Relaxed crystal structures

Ta2PdGe2 (I4/mmm), relaxed in r2SCAN:
{"group": "I4/mmm", "cell": {"a": 3.499, "c": 14.123}, "sites": [["Pd", "2a", 0, 0, 0], ["Ge", "4d", 0, 0.5, 0.25], ["Ta", "4e", 0, 0, 0.3973]]}

ScPd2Ge2 (I4/mmm), relaxed in r2SCAN:
{"group": "I4/mmm", "cell": {"a": 4.059, "c": 10.456}, "sites": [["Sc", "2a", 0, 0, 0], ["Pd", "4d", 0, 0.5, 0.25], ["Ge", "4e", 0, 0, 0.387]]}

ZrPd2Ge2 (I4/mmm), relaxed in r2SCAN:
{"group": "I4/mmm", "cell": {"a": 4.007, "c": 10.568}, "sites": [["Zr", "2a", 0, 0, 0], ["Pd", "4d", 0, 0.5, 0.25], ["Ge", "4e", 0, 0, 0.3876]]}

Hf2PdGe2 (I4/mmm), relaxed in r2SCAN:
{"group": "I4/mmm", "cell": {"a": 3.513, "c": 15.228}, "sites": [["Pd", "2a", 0, 0, 0], ["Ge", "4d", 0, 0.5, 0.25], ["Hf", "4e", 0, 0, 0.3954]]}

Pd2Be2Ge (I4/mmm), relaxed in r2SCAN:
{"group": "I4/mmm", "cell": {"a": 3.183, "c": 12.752}, "sites": [["Ge", "2a", 0, 0, 0], ["Be", "4d", 0, 0.5, 0.25], ["Pd", "4e", 0, 0, 0.388]]}

PaPd2Ge2 (I4/mmm), relaxed in r2SCAN:
{"group": "I4/mmm", "cell": {"a": 4.189, "c": 10.277}, "sites": [["Pa", "2a", 0, 0, 0], ["Pd", "4d", 0, 0.5, 0.25], ["Ge", "4e", 0, 0, 0.3835]]}

LuPd2Ge2 (I4/mmm), relaxed in PBEsol:
{"group": "I4/mmm", "cell": {"a": 4.149, "c": 10.129}, "sites": [["Lu", "2a", 0, 0, 0], ["Pd", "4d", 0, 0.5, 0.25], ["Ge", "4e", 0, 0, 0.3828]]}
